Relaxed structures: Ia-3 Mg3P2(110) on F-43m ZnTe(110)

1 cell of Mg3P2(110) on 4 of ZnTe(110), with [1-1-1] along [1-1-1]; the film is strained by +1.7% and +1.7% in the plane and −0.9% along its normal. The learned potential PET-MAD placed the film on the substrate, for up to three pairs of terminations. DFT then relaxed up to 6 Å on each side of the interface, with the rest of the substrate held and the rest of the film rigid, and the same atoms of each slab alone.

The strained slab of Ia-3 Mg3P2(110) alone (60 Mg and 40 P atoms), relaxed in r2SCAN+rVV10:
100
Lattice="8.606 6.0853 0 -8.606 6.0853 0 0 0 33.6" pbc="T T F"
P 4.518 7.12 7.147
P 0.008 7.472 7.312
P -0.084 1.453 7.402
Mg 2.072 2.769 7.403
Mg 6.634 5.858 7.545
P -4.658 7.181 7.539
Mg -2.336 8.095 7.516
Mg 2.354 8.193 7.649
Mg -2.376 2.679 7.767
Mg -6.852 5.927 7.858
Mg 0.044 5.768 9.113
Mg 4.12 5.773 9.232
P -2.407 10.12 9.239
Mg -4.193 5.422 9.403
Mg -0.121 8.912 9.44
P 2.193 10.152 9.438
P 2.084 4.173 9.482
P -1.976 4.201 9.685
Mg -4.515 8.624 9.74
Mg 0.085 2.537 9.755
Mg 6.456 5.381 11.416
Mg -6.715 5.772 11.442
P 0.174 7.186 11.402
Mg 2.383 8.61 11.531
P -4.352 6.877 11.586
P 4.265 6.88 11.585
Mg -2.496 2.553 11.658
Mg 2.034 5.444 11.729
Mg -1.956 5.831 11.738
P -0.261 1.065 11.769
Mg -4.264 8.636 13.401
Mg -0.186 8.585 13.455
P 1.897 10.231 13.483
Mg 0.093 2.873 13.618
P -2.199 4.13 13.677
Mg -4.487 5.39 13.736
P -2.199 10.216 13.676
P 2.312 4.118 13.869
Mg 4.395 5.761 13.896
Mg -0.134 11.796 13.953
Mg -2.421 2.465 15.634
P -4.145 7.175 15.583
Mg 2.154 8.931 15.636
Mg -1.923 5.714 15.694
P -0.047 1.385 15.775
P -0.05 7.449 15.771
Mg 2.326 2.462 15.915
Mg 1.83 5.717 15.851
Mg -2.256 8.927 15.909
P 4.05 7.18 15.963
Mg 0.038 11.791 17.596
P -2.405 4.12 17.679
Mg -4.489 5.763 17.652
Mg 4.397 5.392 17.808
Mg -0.187 2.869 17.932
P 2.105 4.132 17.87
P 2.103 10.215 17.87
Mg 0.088 8.581 18.088
Mg 4.17 8.64 18.145
P -1.993 10.226 18.061
P 0.16 1.083 19.778
Mg -2.141 5.42 19.829
Mg 1.884 5.799 19.827
Mg 2.382 2.546 19.89
P -4.348 6.897 19.968
P 4.259 6.877 19.966
Mg -2.475 8.633 20.047
Mg -6.55 5.417 20.104
Mg 6.631 5.794 20.107
P -0.252 7.173 20.16
Mg -0.186 2.5 21.843
Mg 4.342 8.636 21.789
P 1.891 4.142 21.882
P -2.19 4.122 22.041
Mg 0.121 8.972 21.995
Mg 4.123 5.381 22.093
P -2.192 10.199 22.052
P 2.336 10.197 22.229
Mg -4.212 5.728 22.27
Mg -0.151 5.738 22.328
Mg 2.155 2.736 23.982
P 4.475 7.173 23.955
Mg -2.427 8.535 24.031
P -0.038 1.274 24.14
Mg 6.654 5.688 24.076
P -0.032 7.516 24.214
Mg -2.211 2.836 24.295
Mg -6.758 5.623 24.32
P -4.506 7.063 24.433
Mg 2.365 8.58 24.374
Mg -0.009 5.538 25.732
Mg 4.024 5.562 25.77
Mg -4.168 4.96 26.018
Mg -0.127 9.466 26.053
P -2.489 10.211 26.089
P 2.084 4.057 26.222
Mg 0.012 2.597 26.32
Mg -4.471 8.72 26.311
P 2.155 10.183 26.299
P -1.901 4.112 26.428

The interface (60 Mg, 40 P, 36 Te and 36 Zn atoms), relaxed in r2SCAN+rVV10:
172
Lattice="8.606 6.0853 0 -8.606 6.0853 0 0 0 51.84" pbc="T T F"
Te -2.155 4.4 6.62
Te 2.148 4.4 6.62
Te -2.155 10.485 6.62
Te 2.148 10.485 6.62
Zn -4.308 5.62 7.348
Zn -0.005 5.62 7.348
Zn 4.298 5.62 7.348
Zn -0.005 11.705 7.348
Zn -2.153 3.059 8.881
Zn 2.15 3.059 8.881
Zn -2.153 9.144 8.881
Zn 2.15 9.144 8.881
Te -0.003 1.528 8.986
Te -4.306 7.613 8.986
Te -0.003 7.614 8.986
Te 4.3 7.614 8.986
Te -2.151 4.547 11.089
Te 2.152 4.547 11.089
Zn -4.302 6.075 11.133
Zn 0.001 6.075 11.133
Zn 4.304 6.075 11.133
Te -2.151 10.633 11.089
Te 2.152 10.633 11.089
Zn 0.001 12.16 11.133
Te 0 1.521 13.255
Zn -2.151 3.043 13.255
Zn 2.151 3.043 13.255
Te -4.303 7.607 13.255
Te 0 7.607 13.255
Te 4.303 7.607 13.255
Zn -2.152 9.128 13.255
Zn 2.151 9.128 13.255
Zn 0 0 15.407
Te -6.454 4.564 15.407
Te -2.151 4.564 15.407
Te 2.152 4.564 15.407
Te 6.454 4.564 15.407
Zn -4.303 6.085 15.407
Zn 0 6.085 15.407
Zn 4.303 6.085 15.407
Te 0 1.521 17.558
Zn -2.151 3.043 17.558
Zn 2.151 3.043 17.558
Te -4.303 7.607 17.558
Te 0 7.607 17.558
Te 4.303 7.607 17.558
Zn -2.152 9.128 17.558
Zn 2.151 9.128 17.558
Zn 0.004 0.006 19.706
Te -6.446 4.58 19.677
Te -2.14 4.586 19.677
Te 2.159 4.573 19.707
Te 6.462 4.575 19.696
Zn -4.292 6.092 19.712
Zn 0.014 6.101 19.728
Zn 4.308 6.096 19.72
Te -0.009 1.534 21.836
Zn 2.161 3.022 21.831
Zn -2.127 3.101 21.836
Zn -2.136 9.065 21.771
Zn 2.173 9.088 21.76
Te -4.301 7.601 21.862
Te 0.028 7.594 21.906
Te 4.35 7.621 21.869
Te -6.436 4.627 23.873
Te -2.122 4.652 23.936
Zn -0.06 0.085 24.025
Te 2.166 4.476 24.039
Zn 4.274 6.087 24.025
Te -2.147 10.536 23.987
Zn -4.244 6.226 24.122
Zn 0.087 6.137 24.156
Mg 2.267 8.86 25.934
Mg -2.158 2.821 25.969
P -0.219 1.17 26.089
P 4.345 7.319 26.121
Mg -2.056 8.506 26.063
P -4.259 7.278 26.203
P 0.225 7.302 26.261
Mg -6.564 6.205 26.401
Mg 2.361 5.727 26.51
Mg 6.412 5.79 26.589
Mg 0.088 2.535 28.145
Mg 4.059 2.877 28.065
P 2.376 10.319 28.063
Mg -3.96 5.703 28.157
P -2.162 10 28.234
P -2.112 3.961 28.285
Mg -0.267 5.718 28.293
Mg 4.295 8.61 28.394
Mg 0.222 8.973 28.359
P 1.959 4.268 28.482
Mg -6.561 5.651 30.131
Mg 6.576 5.689 30.069
P -4.502 7.296 30.144
P 0.031 1.187 30.343
Mg 2.304 6.043 30.302
P 0.011 7.293 30.316
Mg -2.289 8.536 30.402
P 4.541 7.262 30.515
Mg -1.976 2.807 30.576
Mg 2.094 2.766 30.63
P -1.925 10.327 32.237
Mg -0.2 5.611 32.286
Mg -4.226 5.989 32.289
Mg 0.297 8.863 32.349
P 2.174 4.532 32.426
P 2.174 10.598 32.427
Mg 4.046 8.862 32.506
P -2.337 4.236 32.619
Mg 4.546 5.615 32.566
Mg -0.029 12.077 32.564
Mg 2.257 2.773 34.248
P -0.187 7.264 34.331
Mg -2.271 8.909 34.303
Mg -1.992 2.451 34.466
P -4.283 7.278 34.523
P 4.322 7.28 34.525
Mg 2.034 6.02 34.584
P 0.227 1.206 34.717
Mg -6.295 5.649 34.744
Mg -2.219 5.698 34.801
P 2.376 4.235 36.43
Mg 4.599 5.695 36.542
Mg 0.069 8.564 36.483
Mg 4.1 8.945 36.482
P -2.132 3.939 36.623
P -2.135 10.045 36.619
Mg -0.255 11.777 36.698
Mg 0.241 2.862 36.763
Mg -4.341 8.568 36.757
P 1.965 10.315 36.81
Mg -2.047 5.704 38.444
Mg 2.032 5.647 38.499
P 4.116 7.29 38.526
P 0.02 1.192 38.718
Mg -6.294 6.017 38.655
P 0.018 7.28 38.718
Mg -2.272 2.455 38.78
P -4.078 7.269 38.909
Mg -1.996 8.913 38.935
Mg 2.086 8.854 38.993
P -1.918 4.263 40.622
Mg -0.213 11.655 40.645
Mg 0.321 2.769 40.725
Mg 4.397 5.955 40.656
P 2.165 4.526 40.8
P 2.179 10.615 40.8
Mg -4.07 5.647 40.941
Mg -4.556 8.888 40.852
Mg -0.031 6.027 40.972
P -2.346 10.308 40.983
Mg -2.254 2.773 42.621
Mg 2.34 8.863 42.639
P -0.194 1.112 42.693
P 4.35 7.233 42.899
P -4.375 7.352 42.941
Mg -2.053 8.589 42.948
Mg -6.581 5.988 42.985
Mg 2.309 5.647 43.149
P 0.231 7.379 43.146
Mg 6.391 5.646 43.269
Mg -3.912 5.485 44.505
Mg 0.213 2.648 44.599
Mg 4.085 3.242 44.729
P 2.491 10.31 44.839
Mg -0.191 5.562 44.852
Mg 0.16 9.431 44.866
P -2.081 3.869 44.964
Mg 4.367 8.65 44.973
P -2.176 10.044 45.069
P 1.917 4.289 45.22

The strained slab of Ia-3 Mg3P2(110) alone (60 Mg and 40 P atoms), relaxed in r2SCAN+rVV10:
100
Lattice="8.606 6.0853 0 -8.606 6.0853 0 0 0 33.6" pbc="T T F"
P -0.254 1.214 7.133
Mg -2.184 2.724 7.272
P -4.316 7.305 7.282
Mg 2.302 8.753 7.279
P 4.356 7.329 7.356
P 0.314 7.268 7.497
Mg -2.039 8.068 7.527
Mg -6.598 6.422 7.562
Mg 2.397 5.826 7.798
Mg 6.459 5.875 7.851
P 2.349 10.422 9.146
Mg -4.54 8.908 9.216
Mg 0.047 2.473 9.289
Mg -4.002 5.778 9.268
P -2.133 9.977 9.37
P -2.131 4.031 9.457
Mg -0.223 5.717 9.516
P 1.959 4.235 9.643
Mg 4.285 8.646 9.604
Mg 0.265 8.942 9.551
Mg -6.561 5.669 11.31
Mg 6.589 5.671 11.257
P -4.501 7.294 11.36
Mg 2.316 6.033 11.49
P 0.024 7.295 11.543
P 0.025 1.197 11.55
Mg -2.286 8.525 11.593
P 4.551 7.266 11.715
Mg -1.974 2.824 11.762
Mg 2.102 2.766 11.821
P -1.925 10.327 13.441
Mg -0.2 5.611 13.49
Mg -4.226 5.989 13.492
P 2.174 4.532 13.629
Mg 0.297 8.863 13.553
P 2.174 10.598 13.63
Mg 4.046 8.862 13.71
P -2.337 4.236 13.823
Mg 4.546 5.615 13.77
Mg -0.029 12.077 13.767
Mg 2.257 2.773 15.452
P -0.187 7.264 15.534
Mg -2.271 8.909 15.506
Mg -1.992 2.451 15.669
P -4.283 7.278 15.727
P 4.322 7.28 15.728
Mg 2.034 6.02 15.787
P 0.227 1.206 15.92
Mg -6.295 5.649 15.947
Mg -2.219 5.698 16.004
P 2.376 4.235 17.634
Mg 4.599 5.695 17.745
Mg 0.069 8.564 17.687
Mg 4.1 8.945 17.686
P -2.132 3.939 17.826
P -2.135 10.045 17.822
Mg -0.255 11.777 17.902
Mg 0.241 2.862 17.966
Mg -4.341 8.568 17.96
P 1.965 10.315 18.014
Mg -2.047 5.704 19.647
Mg 2.032 5.647 19.703
P 4.116 7.29 19.73
P 0.02 1.192 19.921
Mg -6.294 6.017 19.858
P 0.018 7.28 19.921
Mg -2.272 2.455 19.983
P -4.078 7.269 20.112
Mg -1.996 8.913 20.139
Mg 2.086 8.854 20.196
P -1.918 4.263 21.825
Mg -0.213 11.655 21.848
Mg 0.321 2.769 21.928
Mg 4.397 5.955 21.86
P 2.165 4.526 22.003
P 2.179 10.615 22.004
Mg -4.07 5.647 22.144
Mg -4.556 8.888 22.055
Mg -0.031 6.027 22.175
P -2.346 10.308 22.186
Mg -2.254 2.773 23.825
Mg 2.34 8.863 23.842
P -0.194 1.112 23.896
P 4.35 7.233 24.102
P -4.375 7.352 24.145
Mg -6.581 5.988 24.188
Mg -2.053 8.589 24.151
P 0.231 7.379 24.349
Mg 2.309 5.647 24.353
Mg 6.391 5.646 24.472
Mg -3.912 5.485 25.709
Mg 0.213 2.648 25.803
Mg 4.085 3.242 25.932
P 2.491 10.31 26.042
Mg -0.191 5.562 26.056
Mg 0.16 9.431 26.069
P -2.081 3.869 26.168
Mg 4.367 8.65 26.176
P -2.176 10.044 26.272
P 1.917 4.289 26.423
